Relaxed structures: amorphous SiO2/HfO2 with an oxide layer of 50% Sr and 50% U

Each slab has the added oxide between SiO2 below and HfO2 above. Learned potentials melted, quenched and relaxed it. DFT then relaxed only its middle, for up to 12 steps.

A slab (Hf24O112Si24Sr4U4), relaxed in r2SCAN:
168
Lattice="10.5 0 0 0 10.5 0 0 0 30" pbc="T T F"
O 0.84 8.941 5.35
O 9.098 7.178 5.592
O 3.725 9.862 5.613
O 5.346 7.885 5.669
O 6.382 10.398 5.804
O 1.665 0.791 5.917
O 8.989 4.465 5.854
O 8.192 1.866 6.01
O 4.191 5.452 6.045
O 2.261 3.598 6.081
O 6.791 5.821 6.07
Si 9.937 8.491 6.129
Si 2.143 9.735 6.054
Si 5.168 9.394 6.237
O 8.937 9.77 6.218
Si 8.383 5.905 6.339
Si 7.77 0.373 6.518
Si 5.375 6.476 6.468
Si 1.586 2.216 6.679
Si 9.028 3.075 6.706
O 0.037 2.566 6.885
Si 2.922 4.879 6.873
O 1.899 6.135 7.112
O 2.336 8.826 7.415
O 10.449 7.977 7.583
Si 1.474 7.513 7.892
O 5.347 9.317 7.865
O 8.534 5.994 7.964
O 7.542 0.557 8.113
O 2.355 1.893 8.065
O 5.153 6.781 8.065
O 8.458 3.424 8.204
O 3.437 4.273 8.304
Si 5.214 8.133 8.98
Si 2.932 2.97 9.119
Si 8.52 4.809 9.075
O 10.018 0.967 9.169
Si 8.526 0.582 9.401
O 1.519 7.292 9.491
O 3.824 8.315 9.69
O 4.077 2.388 10.023
O 9.876 4.575 9.991
O 1.741 3.49 10.131
O 6.216 8.568 10.143
O 8.664 9.501 10.06
O 7.426 5.12 10.252
O 7.659 1.344 10.574
Si 2.652 7.648 10.625
Sr 4.284 0.206 10.932
Si 0.376 3.738 10.95
Si 7.553 8.828 11.021
Sr 0.483 10.267 10.958
O 3.183 6.44 11.497
O 7.898 7.374 11.546
O 2.324 8.957 11.488
O 10.377 2.311 11.622
Si 7.396 5.828 11.747
Sr 3.914 4.131 11.86
Si 7.242 1.054 12.131
O 7.257 9.881 12.214
O 0.77 4.604 12.277
O 5.761 1.52 12.428
O 5.986 5.562 12.467
O 2.985 1.755 12.594
O 8.513 5.415 12.865
O 8.332 1.744 13.118
Si 9.95 1.794 13.141
O 10.421 0.263 13.339
Sr 3.807 7.679 13.513
O 4.353 10.018 13.461
O 9.806 7.713 13.833
Si 0.751 4.356 13.896
O 4.777 3.319 14.033
U 4.046 1.317 14.142
Si 9.091 6.294 14.141
O 1.79 8.822 14.123
O 0.227 2.799 14.178
O 2.248 4.638 14.415
O 10.21 5.278 14.692
U 6.138 4.723 14.843
O 7.5 3.596 14.922
O 4.672 5.905 14.912
U 0.303 9.261 15.009
O 2.232 0.665 15.138
O 7.858 6.482 15.233
O 5.025 0.791 15.991
O 9.176 9.084 15.968
O 1.494 6.9 16.076
O 3.375 2.751 16.213
O 10.455 0.708 16.338
O 6.234 8.75 16.323
O 7.485 0.655 16.494
Hf 1.545 1.916 16.525
U 2.771 5.043 16.578
Si 6.15 10.304 16.706
O 1.178 3.947 16.799
O 5.386 4.093 16.787
Hf 7.828 7.62 17.045
O 4.047 6.151 17.368
O 9.68 6.981 17.54
Si 0.774 7.253 17.508
Hf 9.04 0.378 17.681
Hf 4.64 2.148 17.812
O 1.098 8.833 17.784
O 5.552 0.171 18.217
O 2.248 1.383 18.29
O 7.057 6.262 18.399
O 7.914 9.212 18.357
O 1.565 6.189 18.45
O 8.795 2.004 18.691
O 3.569 3.772 18.664
O 6.18 3.023 18.807
Hf 5.408 5.013 18.785
O 3.501 9.312 19.547
O 9.993 10.24 19.477
Hf 1.56 9.766 19.61
O 4.255 1.543 20.033
O 4.295 6.127 19.954
Hf 7.718 2.801 20.092
O 9.086 4.364 20.113
Hf 5.145 10.11 20.117
Hf 2.562 2.585 20.18
Hf 8.169 6.005 20.219
Hf 2.424 6.283 20.267
Hf 8.401 9.375 20.353
O 9.202 7.661 20.481
O 6.561 4.69 20.63
O 6.456 8.519 20.624
O 6.908 0.898 20.691
O 1.44 1.04 20.732
O 1.723 4.452 20.705
O 1.428 8.049 20.679
O 7.907 2.809 22.345
O 7.911 6.295 22.344
O 7.905 9.797 22.344
O 2.659 2.798 22.353
O 2.661 6.304 22.352
O 2.657 9.8 22.352
O 0.133 2.802 22.539
O 5.381 2.802 22.539
O 0.136 6.303 22.544
O 5.384 6.301 22.537
O 0.131 9.802 22.538
O 5.38 9.802 22.54
Hf 1.25 1.052 22.835
Hf 6.497 1.052 22.828
Hf 1.253 4.552 22.835
Hf 6.504 4.551 22.83
Hf 1.252 8.053 22.837
Hf 6.5 8.052 22.827
Hf 3.919 2.8 23.935
Hf 9.166 2.801 23.928
Hf 3.921 6.3 23.933
Hf 9.165 6.299 23.931
Hf 3.915 9.8 23.936
Hf 9.164 9.8 23.928
O 2.624 1.05 24.307
O 7.874 1.053 24.293
O 2.63 4.553 24.305
O 7.877 4.553 24.306
O 7.875 8.049 24.297
O 2.627 8.053 24.308
O 5.067 1.051 24.36
O 10.314 1.051 24.357
O 10.318 4.55 24.359
O 5.071 4.551 24.358
O 5.069 8.05 24.356
O 10.316 8.053 24.36

A slab (Hf24O112Si24Sr4U4), relaxed in r2SCAN:
168
Lattice="10.5 0 0 0 10.5 0 0 0 30" pbc="T T F"
O 9.739 0.756 5.354
O 1.187 9.284 5.484
O 9.006 8.667 5.682
O 8.738 3.546 5.781
O 8.251 6.157 5.765
Si 10.173 9.781 5.94
O 2.245 6.961 6.141
O 3.973 8.956 6.083
O 6.047 0.08 6.199
Si 9.345 2.083 6.264
O 5.645 2.652 6.29
O 3.972 4.904 6.29
O 6.487 8.022 6.352
Si 2.411 8.58 6.355
Si 8.047 7.609 6.479
Si 8.325 4.835 6.702
O 3.032 2.526 6.808
Si 5.438 9.182 6.758
O 0.265 2.458 6.931
Si 4.377 3.445 6.922
Si 6.451 1.424 7.002
O 8.058 1.578 7.125
Si 2.793 5.747 7.069
O 1.712 4.614 7.541
O 6.914 4.845 7.549
Si 1.647 2.975 7.563
O 10.213 9.863 7.561
O 9.506 5.06 7.815
O 2.159 9.079 7.891
O 8.411 7.379 8.088
O 3.34 6.514 8.381
O 5.422 9.258 8.401
O 5.941 1.275 8.535
O 4.755 3.789 8.482
O 0.404 7.352 8.484
Si 0.667 8.96 8.505
Si 9.608 6.411 8.713
Si 6.05 4.673 8.93
O 1.731 2.239 8.992
O 5.578 6.131 9.489
Si 5.744 10.451 9.47
Si 4.079 6.647 9.786
O 0.81 9.379 10.014
O 6.833 3.988 10.16
O 9.412 6.091 10.268
Si 1.159 2.667 10.437
O 0.057 3.82 10.398
O 3.937 8.117 10.403
O 6.965 10.122 10.449
O 4.502 0.16 10.546
O 3.487 5.733 11.012
O 9.409 10.289 11.094
O 2.491 3.313 11.188
O 0.788 1.376 11.259
Si 3.75 9.414 11.332
Si 9.925 5.042 11.425
Si 0.58 10.263 11.364
Si 7.131 4.345 11.732
Si 7.993 9.972 11.712
O 2.334 9.936 11.784
Si 2.489 4.782 11.871
O 8.702 4.061 12.008
O 0.992 5.394 11.998
O 6.974 6 11.964
O 7.875 8.437 12.267
Sr 4.167 2.189 12.679
O 6.017 3.736 12.705
O 4.573 9.002 12.734
O 9.473 6.29 12.805
Si 8.009 6.95 12.822
O 7.629 0.412 12.983
O 0.294 9.838 12.987
O 3.072 4.664 13.346
Sr 4.991 6.047 13.458
O 1.881 1.468 13.826
Si 4.562 9.682 14.231
O 5.262 0.618 14.256
O 7.325 6.883 14.343
Sr 0.94 6.129 14.357
U 0.94 0.16 14.694
O 3.054 9.609 14.847
Hf 7.409 0.736 14.926
O 3.281 6.808 15.222
O 9.241 1.494 15.322
O 0.362 4.021 15.269
O 5.285 8.666 15.308
O 0.023 8.976 15.372
O 7.823 9.521 15.651
Hf 7.075 7.792 16.071
O 1.224 1.471 16.358
O 6.288 1.184 16.726
U 10.227 2.99 16.693
U 3.431 8.016 16.673
O 8.731 4.305 16.994
O 8.773 7.103 16.996
O 1.919 9.219 16.989
O 1.428 6.75 17.11
O 5.552 6.853 17.175
Hf 0.002 8.202 17.24
O 10.119 2.098 18.425
O 6.817 9.45 18.436
O 3.948 9.605 18.376
U 5.562 0.561 18.485
Sr 1.835 0.68 18.55
O 0.265 4.555 18.598
Hf 8.777 5.614 18.56
O 10.475 9.592 18.615
O 3.493 7.174 18.671
O 6.925 4.557 18.758
O 3.526 4.744 18.837
O 4.093 1.91 19.038
Hf 5.404 5.921 19.068
Hf 1.768 5.957 19.097
O 10.284 7.042 19.176
O 7.389 6.916 19.386
O 6.721 1.685 19.569
O 1.761 2.252 20.323
Hf 0.014 3.221 20.284
Hf 3.424 3.388 20.31
Hf 3.58 8.587 20.282
Hf 6.998 8.616 20.3
Hf 7.298 3.38 20.398
Hf 0.183 8.682 20.363
O 1.887 7.396 20.518
O 5.217 7.358 20.511
O 8.896 4.787 20.589
O 1.888 9.875 20.727
O 5.316 9.955 20.665
O 8.896 2.253 20.765
O 5.324 4.434 20.771
O 1.788 4.719 20.793
O 8.798 9.403 20.799
O 0.06 3.492 22.437
O 3.585 3.493 22.439
O 7.073 3.49 22.443
O 0.075 8.742 22.435
O 3.595 8.744 22.432
O 7.085 8.741 22.438
O 0.076 0.77 22.628
O 3.58 0.771 22.626
O 7.079 0.771 22.635
O 0.077 6.018 22.635
O 3.583 6.019 22.636
O 7.079 6.021 22.641
Hf 1.828 4.912 22.92
Hf 5.331 4.906 22.928
Hf 8.825 4.905 22.926
Hf 1.829 10.161 22.912
Hf 5.331 10.157 22.916
Hf 8.827 10.156 22.919
Hf 0.072 2.243 24.02
Hf 3.577 2.242 24.021
Hf 7.075 2.243 24.028
Hf 0.081 7.495 24.021
Hf 3.586 7.497 24.02
Hf 7.083 7.497 24.027
O 1.826 1.102 24.438
O 5.322 1.097 24.444
O 8.828 1.097 24.446
O 1.819 3.542 24.387
O 5.325 3.54 24.405
O 8.819 3.54 24.404
O 8.834 6.35 24.45
O 1.832 6.355 24.444
O 1.836 8.795 24.384
O 5.336 8.793 24.396
O 8.832 8.792 24.398
O 5.33 6.351 24.452

A slab (Hf24O112Si24Sr4U4), relaxed in r2SCAN:
168
Lattice="10.5 0 0 0 10.5 0 0 0 30" pbc="T T F"
O 8.508 2.124 5.435
O 8 7.351 5.446
O 0.157 7.94 5.402
O 2.84 7.321 5.485
O 0.565 1.267 5.589
O 5.411 6.386 5.65
O 2.162 9.77 5.599
O 5.884 2.443 5.674
O 3.276 1.653 5.806
O 7.429 4.682 5.803
O 9.048 9.944 5.8
Si 1.643 8.293 5.982
Si 9.534 1 6.068
Si 7.337 3.072 6.108
Si 6.974 6.236 6.121
Si 9.2 8.319 6.051
Si 1.981 0.748 6.214
Si 3.934 6.487 6.344
Si 4.66 1.943 6.624
O 3.195 5.057 6.569
O 4.979 0.571 7.44
O 1.437 8.235 7.579
O 9.583 1.3 7.671
O 7.467 2.858 7.716
O 4.41 3.12 7.713
O 7.012 6.582 7.723
O 9.196 7.953 7.654
O 4.149 7.168 7.786
O 1.915 0.639 7.86
Si 3.121 4.091 7.857
O 1.792 3.168 7.989
O 7.395 0.229 8.286
Si 8.22 1.629 8.474
Si 5.835 0.018 8.693
Si 8.152 7.243 8.683
O 5.38 9.016 8.946
Si 1.863 1.843 8.951
O 3.063 4.965 9.241
Si 4.572 7.673 9.23
Si 1.637 8.095 9.177
O 0.977 6.648 9.462
O 8.701 6.075 9.706
O 7.672 8.369 9.742
O 3.121 7.976 9.846
O 0.603 1.547 9.911
O 3.139 1.95 9.903
O 8.427 2.113 9.996
O 5.482 0.824 10.062
Si 1.721 5.357 10.051
O 0.572 4.189 10.202
O 5.324 6.607 10.172
O 1.073 9.242 10.184
Si 4.098 1.056 10.841
O 9.139 10.195 10.903
Si 8.139 8.944 11.216
Si 8.68 6.257 11.339
O 3.323 10.22 11.299
U 9.846 1.503 11.471
O 5.435 4.245 11.521
Si 5.635 5.868 11.574
Si 1.811 9.666 11.586
O 1.876 5.454 11.707
Si 0.534 4.487 11.839
O 9.141 7.746 11.754
O 7.19 6.054 11.934
O 4.336 1.925 12.177
O 9.64 5.23 12.15
O 7 9.345 12.22
O 1.037 0.372 12.362
O 0.62 3.125 12.647
O 1.834 8.473 12.705
Si 5.15 3.226 12.751
O 4.655 6.433 12.758
O 8.882 1.402 13.039
O 6.306 2.704 13.709
O 3.99 3.942 13.683
Sr 2.31 1.942 13.91
Sr 6.968 0.241 14.075
O 4.312 0.213 14.411
O 2.003 5.961 14.45
O 9.983 8.842 14.503
U 3.878 5.88 14.621
U 1.198 8.247 14.681
O 5.824 5.927 15.103
O 3.275 8.084 15.14
O 1.936 10.288 15.571
Sr 6.2 3.339 15.981
O 5.895 9.15 15.992
U 3.922 10.05 16.122
O 1.695 2.695 16.171
O 3.821 4.337 16.255
O 0.859 7.645 16.549
O 7.917 1.317 16.629
Hf 6.247 7.301 16.598
O 4.63 1.373 16.721
Si 2.462 3.827 16.986
O 7.815 6.292 17.224
O 4.486 6.732 17.184
Sr 0.645 1.025 17.439
O 1.56 5.109 17.382
O 3.006 0.103 18.222
Hf 1.019 6.749 18.39
Hf 7.752 1.444 18.49
O 2.985 3.089 18.45
O 6.039 0.171 18.648
O 6.183 2.813 18.567
O 9.509 2.53 18.668
O 2.635 8.106 18.674
O 9.797 8.086 18.697
Hf 4.431 1.406 18.848
O 6.271 7.804 18.765
Hf 8.287 6.748 19.071
Hf 4.189 6.835 19.144
O 10.051 5.58 19.274
O 2.408 5.853 19.72
O 8.195 10.393 19.816
O 0.843 0.033 19.851
O 4.764 5.129 19.981
Hf 9.613 3.799 20.144
O 7.754 5.098 20.067
Hf 2.565 9.496 20.141
Hf 6.226 9.352 20.171
Hf 6.248 3.85 20.306
Hf 2.804 4.021 20.269
Hf 9.839 9.307 20.3
O 4.346 0.03 20.419
O 4.425 2.686 20.682
O 0.999 3.166 20.676
O 4.515 8.047 20.711
O 7.97 8.014 20.741
O 7.916 2.643 20.754
O 1.006 8.09 20.773
O 2.721 3.962 22.379
O 6.218 3.969 22.377
O 9.719 3.963 22.374
O 2.722 9.21 22.378
O 6.219 9.218 22.375
O 9.716 9.214 22.375
O 2.719 1.433 22.571
O 6.218 1.441 22.569
O 9.72 1.436 22.571
O 2.718 6.683 22.572
O 6.219 6.691 22.575
O 9.719 6.686 22.566
Hf 0.97 2.55 22.86
Hf 4.468 2.553 22.86
Hf 7.969 2.554 22.858
Hf 0.969 7.799 22.857
Hf 4.467 7.802 22.862
Hf 7.969 7.804 22.858
Hf 2.718 5.213 23.964
Hf 6.218 5.217 23.963
Hf 9.718 5.216 23.958
Hf 2.718 10.464 23.962
Hf 6.218 10.468 23.959
Hf 9.717 10.465 23.96
O 0.968 3.92 24.332
O 4.47 3.921 24.335
O 7.969 3.922 24.331
O 0.967 9.17 24.329
O 4.47 9.171 24.335
O 7.969 9.172 24.333
O 0.968 1.111 24.39
O 4.468 1.113 24.386
O 7.967 1.115 24.384
O 0.966 6.362 24.387
O 4.466 6.363 24.39
O 7.971 6.364 24.385

A slab (Hf24O112Si24Sr4U4), relaxed in r2SCAN:
168
Lattice="10.5 0 0 0 10.5 0 0 0 30" pbc="T T F"
O 2.934 7.616 5.129
O 2.021 5.082 5.283
O 2.283 10.496 5.497
O 10.009 3.853 5.648
O 4.697 5.555 5.687
Si 3.159 6.142 5.813
O 1.854 2.555 5.903
O 7.084 4.106 5.904
Si 2.674 8.983 6.011
Si 1.091 3.98 6.081
O 6.705 0.15 6.262
Si 2.622 1.268 6.481
O 4.266 1.364 6.469
Si 8.585 3.684 6.494
O 9.384 10.019 6.458
Si 6.032 5.204 6.577
O 4.204 9.258 6.588
O 8.49 2.088 6.838
O 6.965 6.523 6.831
O 1.292 8.655 6.843
Si 5.177 0.056 6.868
Si 8.154 0.487 6.989
O 9.471 7.399 7.061
Si 10.236 8.835 7.254
O 2.877 6.383 7.4
O 1.141 4.42 7.647
O 8.774 4.814 7.675
Si 8.352 6.4 7.693
O 2.164 1.002 8.041
O 5.543 4.683 8.051
O 5.476 10.496 8.431
Si 2.068 5.465 8.464
O 8.065 0.122 8.567
O 10.206 9.215 8.834
O 1.049 6.409 9.234
O 7.931 6.747 9.204
O 3.259 4.779 9.361
Si 4.889 5.015 9.497
O 3.57 8.748 9.596
Si 2.302 1.199 9.708
Si 4.635 10.029 9.721
Si 9.031 9.996 9.666
O 5.052 6.559 9.985
O 3.839 0.875 10.148
O 1.937 2.667 10.33
O 1.431 0.109 10.543
O 9.305 0.766 10.631
O 5.593 4.062 10.607
O 8.49 8.824 10.623
Si 8.313 7.225 10.693
Si 4.469 7.874 10.7
Si 0.728 6.517 10.8
O 5.504 9.174 10.838
O 9.665 6.401 11.083
O 1.12 8.038 11.18
O 1.529 5.232 11.435
Si 2.13 3.68 11.618
Si 1.088 9.561 11.717
O 7.275 6.914 11.873
O 3.716 7.443 12.084
O 3.66 3.697 12.174
Si 5.306 3.683 12.182
Si 9.089 0.629 12.255
O 7.548 0.111 12.482
O 5.938 2.216 12.607
O 10.273 9.984 12.56
O 1.231 3.249 12.878
O 2.22 9.473 12.902
O 9.384 1.861 13.184
O 5.923 4.683 13.292
Si 2.677 7.932 13.256
Si 6.382 0.813 13.381
O 1.459 6.877 13.535
O 5.094 10.41 13.688
O 9.22 5.537 13.767
U 7.482 6.773 13.979
U 0.688 5.01 14.243
O 5.798 7.716 14.366
Sr 7.979 3.331 14.507
Sr 1.103 1.413 14.553
O 3.319 7.991 14.723
O 8.454 8.421 14.699
O 7.08 1.116 14.841
O 2.442 4.402 14.999
O 10.381 3.553 15.23
Sr 4.547 5.692 15.215
Hf 4.689 9.378 15.347
O 7.095 5.626 15.487
O 9.986 0.145 15.931
O 3.319 0.2 15.985
U 8.218 10.043 16.206
O 0.726 5.795 16.278
O 6.427 9.395 16.434
O 1.827 2.319 16.853
Sr 1.059 8.058 16.986
Hf 1.851 4.28 17.105
O 4.107 8.335 17.177
O 3.63 5.124 17.31
O 9.1 8.654 17.583
Hf 3.193 1.13 17.74
O 7.79 0.942 17.777
O 4.409 2.74 18.22
O 4.91 0.27 18.433
O 7.828 3.372 18.782
O 2.455 7.207 18.912
O 2.317 10.224 18.98
O 10.338 3.363 19.119
O 2.218 3.992 19.083
U 4.056 8.605 19.099
Hf 9.058 1.693 19.215
Hf 5.973 1.869 19.233
Hf 4.159 4.769 19.246
O 10.426 6.604 19.16
O 5.106 6.641 19.406
O 10.087 10.407 19.351
Hf 8.982 4.912 19.538
O 7.938 6.715 19.526
Hf 9.335 8.373 19.561
O 5.626 3.751 20.189
O 5.782 9.092 20.166
O 7.609 1.091 20.426
Hf 1.474 6.737 20.637
Hf 1.237 3.382 20.732
O 0.597 8.537 20.722
Hf 1.074 0.044 20.802
Hf 6.523 7.269 20.832
O 2.404 1.7 20.985
O 3.018 5.219 20.96
O 3.395 8.338 21.041
O 5.161 1.342 21.074
O 10.297 1.765 21.127
O 8.127 8.927 21.111
O 0.15 5.113 21.184
O 8.193 4.431 21.265
Hf 6.472 10.453 21.879
O 5.542 5.763 22.012
Hf 6.412 3.722 22.099
O 7.914 6.847 22.386
O 5.882 8.406 22.578
O 2.355 10.215 22.576
O 1.99 3.571 22.702
O 2.209 6.83 22.716
O 10.366 10.19 22.7
Hf 3.567 1.579 22.838
O 7.281 2.101 22.781
Hf 9.172 1.436 22.991
O 4.615 3.397 22.991
Hf 3.509 5.191 23.016
Hf 9.206 5.258 22.956
O 10.252 7.049 22.954
Hf 3.798 8.615 23.025
O 9.861 3.354 23.195
O 4.793 0.039 23.263
Hf 8.868 8.558 23.361
O 7.865 10.352 23.359
O 7.296 4.771 23.736
Hf 6.423 6.635 23.815
O 4.428 6.782 24.076
Hf 1.174 10.288 24.289
Hf 0.998 3.403 24.396
Hf 1.112 6.941 24.415
O 2.386 1.62 24.501
O 10.382 1.438 24.683
O 2.378 5.046 24.724
O 10.402 5.229 24.736
O 2.467 8.667 24.655
O 7.698 7.762 24.766
O 10.44 8.699 24.84

A slab (Hf24O112Si24Sr4U4), relaxed in r2SCAN:
168
Lattice="10.5 0 0 0 10.5 0 0 0 30" pbc="T T F"
O 0.076 7.246 5.209
O 2.615 6.814 5.385
O 7.717 6.801 5.738
O 3.907 4.44 5.79
O 5.443 2.107 5.876
O 6.523 4.466 5.926
O 1.752 9.341 5.851
O 3.986 0.092 6.035
O 5.176 6.732 6.027
Si 1.427 7.761 5.96
Si 9.23 7.217 6.138
Si 3.738 6.014 6.217
O 6.92 10.473 6.221
O 9.103 8.836 6.324
Si 5.208 3.607 6.353
Si 6.545 5.991 6.494
Si 5.449 0.635 6.555
Si 2.524 10.424 6.782
O 1.488 1.186 7.008
Si 8.323 10.082 6.992
O 9.348 0.839 7.194
O 10.342 3.313 7.223
O 9.539 5.99 7.182
O 1.266 7.563 7.577
Si 0.108 1.765 7.703
O 3.376 6.123 7.802
O 5.057 3.62 7.969
Si 10.142 4.735 8.003
O 6.45 5.825 8.145
O 5.37 0.556 8.174
O 2.964 9.984 8.301
O 7.96 9.428 8.418
O 1.083 5.178 8.613
Si 2.001 6.512 8.573
Si 5.653 4.68 9.032
Si 4.172 0.146 9.18
O 0.495 1.723 9.271
O 9.195 4.536 9.277
O 8.303 7.048 9.708
Si 8.321 8.687 9.846
O 3.243 1.348 9.915
O 2.303 7.079 10.003
O 6.867 4.512 10.112
O 4.458 5.057 10.094
Si 8.226 5.469 10.17
O 4.726 9.699 10.333
Si 1.669 1.527 10.389
O 9.773 9.151 10.431
O 7.23 9.191 10.918
O 5.556 7.254 10.985
O 1.202 0.275 11.289
O 1.594 2.857 11.323
Si 5.703 8.847 11.332
Si 4.748 5.929 11.443
O 0.99 5.463 11.532
Si 1.915 6.822 11.575
O 8.582 5.415 11.739
Si 0.288 9.48 11.663
O 1.393 8.309 11.877
O 3.394 6.472 12.192
Si 1.15 4.042 12.294
O 5.524 5.185 12.653
O 7.319 2.807 12.788
O 5.347 9.145 12.851
O 10.182 9.566 13.153
O 10.347 3.686 13.266
U 7.532 4.493 13.318
O 2.3 4.261 13.436
O 1.331 6.78 13.82
Sr 4.134 0.309 14.081
O 7.53 6.101 14.204
Sr 5.053 7.235 14.401
Si 1.997 5.497 14.465
O 1.736 0.355 14.665
O 2.964 8.662 14.746
U 1.016 8.967 14.808
Si 10.319 3.643 14.927
O 8.772 3.944 15.276
O 3.272 5.647 15.443
O 0.796 4.881 15.495
O 0.262 2.35 15.708
O 10.336 7.828 16.116
O 10.176 10.306 16.089
O 3.603 1.044 16.32
O 6.193 1.003 16.271
O 6.439 7.752 16.271
Sr 8.516 6.163 16.569
Hf 1.562 1.108 16.703
Sr 8.461 1.548 16.788
O 2.426 3.225 17.145
O 1.76 9.442 17.143
Si 4.935 0.949 17.233
O 6.668 4.094 17.242
U 2.417 5.053 17.439
O 2.264 6.838 17.757
Hf 10.179 9.139 17.781
Hf 6.254 8.329 18.055
O 4.867 10.011 18.08
O 0.15 1.08 18.258
O 8.124 9.514 18.332
O 4.907 2.074 18.476
O 7.139 6.492 18.574
O 0.811 4.767 18.708
O 2.664 0.752 18.821
O 10.057 7.314 18.772
O 4.45 7.743 18.83
Hf 2.906 9.195 18.787
U 6.031 3.974 18.968
O 4.151 5.094 18.958
O 7.616 1.657 19.271
O 0.754 9.479 19.582
O 7.88 4.339 19.968
Hf 0.906 1.054 20.134
O 6.62 8.336 20.265
Hf 7.714 9.984 20.32
Hf 4.074 1.558 20.419
O 2.308 2.755 20.429
Hf 4.093 6.609 20.448
Hf 7.838 6.647 20.438
O 2.517 7.975 20.412
O 10.153 2.789 20.45
Hf 0.945 4.271 20.563
Hf 0.389 7.67 20.566
O 5.519 3.191 20.659
Hf 8.249 2.543 20.816
O 9.067 8.396 20.921
O 5.933 0.425 21.021
O 9.808 5.741 21.038
O 5.957 5.836 21.01
O 2.646 0.253 21.12
O 9.366 0.536 21.053
O 2.453 5.526 21.08
O 0.75 1.694 22.694
O 4.241 1.694 22.693
O 7.747 1.69 22.691
O 0.753 6.942 22.675
O 4.236 6.942 22.676
O 7.747 6.936 22.673
O 0.748 4.412 22.886
O 4.248 4.413 22.887
O 7.748 4.407 22.877
O 0.751 9.666 22.877
O 4.247 9.667 22.877
O 7.748 9.662 22.87
Hf 2.498 0.285 23.174
Hf 5.999 0.28 23.169
Hf 9.5 0.279 23.169
Hf 2.498 5.529 23.165
Hf 5.999 5.524 23.16
Hf 9.498 5.523 23.16
Hf 0.748 2.942 24.281
Hf 4.248 2.943 24.28
Hf 7.748 2.941 24.277
Hf 0.75 8.19 24.261
Hf 4.247 8.191 24.262
Hf 7.749 8.188 24.256
O 5.998 1.644 24.646
O 9.498 1.642 24.649
O 2.497 6.897 24.64
O 5.997 6.895 24.627
O 9.499 6.892 24.628
O 2.497 1.647 24.656
O 2.498 4.092 24.7
O 6.001 4.089 24.699
O 9.495 4.088 24.698
O 2.498 9.339 24.693
O 6 9.335 24.688
O 9.497 9.333 24.686
